Relaxed surfaces of HfGaRu (P-62m)

Miller indices refer to the conventional cell with roughly a = 7.2 Å, c = 3.3 Å. A slab's termination, or an adsorbate's site, needn't be the most stable one. Unless it was free, the lattice is the bulk crystal's, which may come from another functional.

A (11-21) slab (15 Ga, 15 Hf and 15 Ru atoms), relaxed in r2SCAN with the first 13 atoms held:
45
Lattice="7.9555 0 0 -1.9881 7.703 0 0 0 25.8944" pbc="T T F"
Ga 4.228 5.458 11.01
Ru 2.653 3.424 11.131
Ru 6.631 1.713 12.342
Ru 0.001 6.848 12.342
Hf 6.566 4.469 12.608
Hf 2.686 7.474 12.608
Hf 1.359 1.755 13.021
Ga 4.228 2.632 13.008
Ga 1.492 4.752 13.008
Ga 5.554 7.17 13.431
Ru 3.979 5.137 13.552
Ru 3.316 0.857 14.763
Ru 0.001 3.425 14.763
Ru 5.272 3.317 7.641
Ru 1.894 5.934 7.641
Hf 3.895 0.874 7.9
Hf -0.127 3.989 7.9
Ga 6.839 1.329 8.086
Ga -0.422 6.954 8.086
Hf 4.584 5.917 8.285
Ga 2.853 3.683 8.425
Ru 1.335 1.723 8.788
Ru 6.594 5.144 9.862
Ru 3.333 7.671 9.862
Hf 5.205 2.779 10.161
Hf 1.39 5.735 10.161
Hf 0.078 0.1 10.529
Ga 2.932 0.917 10.627
Ga 0.155 3.068 10.627
Hf 5.976 1.477 15.01
Hf -0.063 6.155 15.01
Hf 2.721 3.512 15.415
Ga 5.557 4.288 15.426
Ga 2.763 6.452 15.426
Ga 0.869 1.122 15.762
Ru 5.23 6.752 16.01
Ru 4.652 2.618 17.221
Ru 1.372 5.158 17.221
Hf 3.165 0.321 17.364
Hf -0.48 3.145 17.364
Ga 6.078 0.576 17.838
Hf 4.043 5.22 17.792
Ga -0.961 6.029 17.838
Ru 0.663 0.856 18.2
Ga 2.243 2.895 18.329

A (10-10) slab (6 Ga, 6 Hf and 6 Ru atoms), relaxed in r2SCAN with the first 7 atoms held:
18
Lattice="3.2484 0 0 0 7.262 0 0 0 25.8481" pbc="T T F"
Ga 1.624 2.632 10.329
Hf 0 0.797 12.059
Ru 0 3.631 12.059
Ga 1.624 5.629 12.059
Ga 1.624 2.632 13.789
Ru 1.624 0 14.155
Hf 0 5.048 14.513
Ga 1.624 6.241 7.436
Ru 1.624 3.754 7.946
Hf 0 1.552 8.316
Hf 0 4.965 9.652
Ru 1.624 0.035 9.87
Hf 0 1.35 15.96
Ru 1.624 3.661 16.344
Ga 1.624 6.318 16.583
Hf 0 4.56 18.144
Ru 0 0.083 18.233
Ga 1.624 2.046 18.532

A (11-20) slab (9 Ga, 9 Hf and 9 Ru atoms), relaxed in r2SCAN with the first 12 atoms held:
27
Lattice="3.2484 0 0 0 12.5782 0 0 0 25.2587" pbc="T T F"
Ga 1.624 1.73 10.497
Ga 1.624 10.848 10.497
Ga 1.624 6.289 11.131
Hf 0 3.835 11.712
Hf 0 8.743 11.712
Hf 0 0 12.332
Ru 1.624 2.096 13.129
Ru 0 6.289 13.129
Ru 1.624 10.482 13.129
Ga 1.624 4.559 14.128
Ga 1.624 8.019 14.128
Ga 1.624 0 14.762
Ga 1.624 0 7.456
Hf 0 2.45 8.225
Hf 0 10.128 8.225
Hf 0 6.289 8.82
Ru 1.624 4.18 9.392
Ru 1.624 8.398 9.392
Ru 0 0 9.555
Hf 0 2.535 15.291
Hf 0 10.044 15.291
Hf 0 6.289 15.895
Ru 1.624 4.21 16.681
Ru 1.624 8.368 16.681
Ru 0 0 16.843
Ga 1.624 1.803 17.591
Ga 1.624 10.775 17.591

A (10-11) slab (12 Ga, 12 Hf and 12 Ru atoms), relaxed in r2SCAN with the first 14 atoms held:
36
Lattice="7.262 0 0 3.631 7.0785 0 0 0 26.2278" pbc="T T F"
Ga 0.999 0.699 11.18
Ru 3.631 0.374 11.348
Hf 2.834 2.981 11.829
Ru 7.262 2.981 11.829
Ru 3.631 5.589 12.31
Ga 8.261 5.264 12.478
Hf 5.845 0.801 12.955
Ga 5.264 3.727 13.272
Hf 5.845 6.653 13.589
Ga 8.261 2.19 14.066
Ru 3.631 1.864 14.234
Hf 2.834 4.472 14.715
Ru 7.262 4.472 14.715
Ru 7.262 0.002 15.196
Ga 5.237 0.672 7.698
Hf 5.799 3.642 7.965
Ga 4.578 6.346 8.343
Ru 7.159 6.016 8.48
Hf 2.721 1.446 8.988
Ru 7.199 1.539 8.998
Ga 8.318 3.83 9.332
Ru 3.703 4.048 9.418
Hf 9.458 6.31 10.106
Ga 5.228 2.222 10.427
Hf 5.892 5.102 10.729
Ga 8.263 6.762 15.301
Hf 5.86 2.325 15.827
Ga 5.226 5.22 16.102
Hf 2.236 1.019 16.522
Ga 8.349 3.707 17.004
Ru 3.664 3.433 17.206
Ru 7.27 5.968 17.455
Hf 10.05 6.129 17.514
Ru 7.144 1.707 17.994
Ga 4.596 1.153 18.253
Hf 5.806 3.896 18.52

A (30-32) slab (24 Ga, 24 Hf and 24 Ru atoms), relaxed in r2SCAN:
72
Lattice="7.262 0 0 0 15.9117 0 0 0 24.4362" pbc="T T F"
Ga 0.925 15.515 7.436
Hf 2.124 12.802 7.681
Ga 1.704 9.824 7.839
Ru 3.439 15.047 7.793
Hf 2.725 1.764 7.93
Ru 0.076 1.939 7.919
Ga 1.017 4.248 7.886
Ru 3.509 4.553 7.857
Hf 2.13 6.812 8.143
Ga 4.668 8.608 8.713
Hf 5.842 5.835 8.808
Ga 5.245 2.99 8.921
Ru 0.035 8.288 8.948
Ru 3.6 10.958 9.029
Ru 0.021 13.532 8.973
Hf 6.447 10.853 9.064
Ga 4.716 13.259 9.075
Hf 5.897 0.055 9.218
Hf 2.247 14.848 10.076
Ga 0.999 1.661 10.185
Ru 3.671 6.62 10.23
Ru 3.661 1.321 10.301
Hf 2.843 4.014 10.271
Ru 7.227 4.087 10.303
Ga 1.622 11.938 10.339
Hf 2.261 8.986 10.549
Ga 1.008 6.395 10.603
Ga 4.667 10.549 11.339
Hf 5.913 7.869 11.359
Ru 3.671 12.918 11.535
Hf 6.495 12.931 11.549
Ga 5.256 4.995 11.617
Ru 0.031 10.274 11.567
Ru 7.248 15.591 11.562
Hf 5.861 2.1 11.761
Ga 4.657 15.295 11.806
Ga 1.026 3.603 12.631
Hf 2.23 0.886 12.675
Ga 1.624 13.904 12.819
Ru 3.617 3.307 12.874
Ru 0.04 5.98 12.901
Hf 2.864 5.967 12.887
Ru 3.662 8.624 12.87
Ga 1.036 8.349 13.097
Hf 2.282 11.029 13.077
Ga 4.639 12.503 13.833
Hf 5.892 9.912 13.888
Ru 0.029 1.665 14.135
Ga 5.253 6.96 14.097
Ru 3.596 14.811 14.133
Ru 0.04 12.278 14.206
Hf 6.474 14.885 14.165
Ga 4.63 1.326 14.251
Hf 5.878 4.051 14.36
Hf 2.266 2.931 15.218
Ga 1.085 5.639 15.361
Ru 7.231 7.94 15.408
Hf 2.816 8.045 15.372
Ru 3.652 5.366 15.463
Ru 3.666 10.61 15.488
Ga 1.614 15.908 15.515
Hf 2.211 13.064 15.628
Ga 1.037 10.291 15.723
Hf 5.761 12.086 16.293
Ru 3.707 1.047 16.517
Hf 6.356 1.223 16.506
Ru 7.07 3.851 16.644
Ga 5.335 9.074 16.598
Ru 7.14 14.346 16.58
Ga 4.648 14.65 16.551
Hf 5.755 6.097 16.755
Ga 4.556 3.384 17.001

A (20-21) slab (15 Ga, 15 Hf and 15 Ru atoms), relaxed in r2SCAN with the first 16 atoms held:
45
Lattice="7.262 0 0 3.631 9.0422 0 0 0 25.6632" pbc="T T F"
Hf 2.834 4.668 10.889
Ru 7.262 4.668 10.889
Ga 0.999 2.298 11.002
Ru 3.631 2.043 11.266
Hf 5.845 8.709 11.385
Ga 5.264 5.835 12.019
Hf 5.845 2.961 12.652
Ru 7.262 0.585 12.772
Ga 4.63 0.33 13.035
Hf 2.834 7.002 13.148
Ru 7.262 7.002 13.148
Ga 8.261 4.632 13.262
Ru 3.631 4.377 13.525
Hf 2.214 2.001 13.645
Ga 5.264 8.169 14.278
Hf 5.845 5.295 14.912
Ga 5.289 1.081 7.682
Ru 3.534 4.946 8.381
Hf 9.378 7.151 8.359
Ga 8.277 4.577 8.453
Ga 4.628 8.983 8.632
Ru 7.202 2.311 8.7
Hf 2.746 2.2 8.767
Ru 7.233 8.734 8.963
Hf 5.85 6.292 9.17
Ga 5.223 3.5 9.715
Hf 5.904 0.623 10.423
Ru 3.65 7.253 10.461
Ga 8.23 7.091 10.834
Ru 7.263 2.916 15.05
Ga 4.61 2.603 15.23
Ru 3.599 0.22 15.429
Hf 6.449 0.252 15.447
Ga 8.259 6.89 15.438
Ru 3.635 6.716 15.838
Hf 2.273 4.278 15.962
Ga 1.595 1.434 16.63
Hf 5.808 7.701 17.124
Ru 7.156 5.351 17.201
Ru 3.686 2.638 17.53
Hf 6.359 2.779 17.481
Ga 4.585 5.007 17.746
Ga 4.621 0.327 17.836
Ru 10.722 9.027 17.915
Hf 9.355 6.749 17.951

A (21-30) slab (15 Ga, 15 Hf and 15 Ru atoms), relaxed in r2SCAN with the first 15 atoms held:
45
Lattice="3.2484 0 0 0 19.2136 0 0 0 26.093" pbc="T T F"
Ga 1.624 5.352 11.185
Hf 0 11.046 11.327
Ru 1.624 17.841 11.462
Ru 0 13.724 12.254
Ga 1.624 0.995 12.669
Hf 0 7.398 12.66
Hf 0 3.514 12.776
Ga 1.624 15.612 12.908
Ru 1.624 9.607 13.046
Ga 1.624 12.214 13.562
Hf 0 17.908 13.704
Ru 1.624 5.49 13.839
Ru 0 1.372 14.631
Ga 1.624 7.857 15.046
Hf 0 14.26 15.037
Ru 0 0.097 7.723
Ga 1.624 6.349 7.954
Ga 1.624 1.914 8.127
Hf 0 9.005 8.232
Hf 0 12.985 8.152
Ru 1.624 15.09 8.414
Ga 1.624 17.664 8.707
Ru 1.624 10.968 8.986
Hf 0 4.175 9.053
Ru 0 6.956 9.931
Hf 0 0.501 10.206
Ga 1.624 13.352 10.359
Hf 0 15.821 10.421
Ru 1.624 2.787 10.644
Ga 1.624 8.818 10.599
Hf 0 10.308 15.179
Ga 1.624 3.251 15.28
Ru 1.624 16.498 15.433
Ga 1.624 19.108 15.925
Hf 0 5.453 16.035
Ru 1.624 12.356 16.21
Ru 0 8.302 17.065
Hf 0 1.886 17.346
Hf 0 17.364 17.431
Ga 1.624 14.836 17.579
Ru 1.624 4.121 17.73
Ga 1.624 10.118 17.86
Ga 1.624 6.654 18.157
Hf 0 12.506 18.167
Ru 1.624 0.102 18.473

A (21-31) slab (18 Ga, 18 Hf and 18 Ru atoms), relaxed in r2SCAN with the first 23 atoms held:
54
Lattice="7.9555 0 0 -0.6617 9.7215 0 0 0 26.2865" pbc="T T F"
Ru 3.979 6.784 11.017
Ga 4.228 4.223 11.113
Ru 1.99 0.679 11.337
Hf 1.359 3.376 11.344
Hf 4.674 1.352 11.438
Hf -0.063 8.162 12.187
Ga 7.542 1.262 12.311
Ga 2.819 8.536 12.504
Ru 0.001 5.427 12.616
Ru 5.306 9.045 12.935
Ga 5.554 6.484 13.032
Ru 3.316 2.941 13.255
Hf 2.686 5.637 13.263
Hf 6 3.613 13.356
Hf 1.925 0.702 14.105
Ga 0.913 3.523 14.23
Ga 4.807 1.076 14.422
Ru 1.328 7.689 14.534
Ru 7.294 1.584 14.854
Ga 6.881 8.745 14.95
Ru 4.642 5.202 15.173
Hf 4.012 7.898 15.181
Hf 7.327 5.874 15.275
Ru 6.601 5.852 7.687
Hf 1.159 6.379 7.821
Hf 5.816 8.445 7.823
Ga 4.122 6.344 8.289
Hf 5.215 3.523 8.49
Ga 0.168 3.915 8.598
Ru 5.208 0.866 8.889
Ga 2.846 2.009 9.092
Ru 2.618 4.587 9.188
Ru -0.016 8.12 9.368
Hf 7.866 1.03 9.564
Hf 2.657 8.761 9.554
Hf 6.533 5.908 10.246
Ga 5.526 8.713 10.487
Ru 6.606 3.143 10.665
Ga 1.468 6.289 10.654
Hf 3.26 2.953 16.007
Ga 2.173 5.705 16.106
Ga 6.092 3.363 16.38
Ru 3.381 0.199 16.526
Ru 0.574 3.758 16.815
Hf 6.03 0.542 17.028
Ga 1.042 1.255 16.978
Ru 5.979 7.504 17.111
Hf 0.824 8.101 17.13
Hf 4.493 5.303 17.793
Ru 4.542 2.622 18.205
Ga 7.468 5.692 18.163
Ga 3.578 8.046 18.174
Ru 2.013 6.089 18.523
Ga 2.246 3.508 18.648
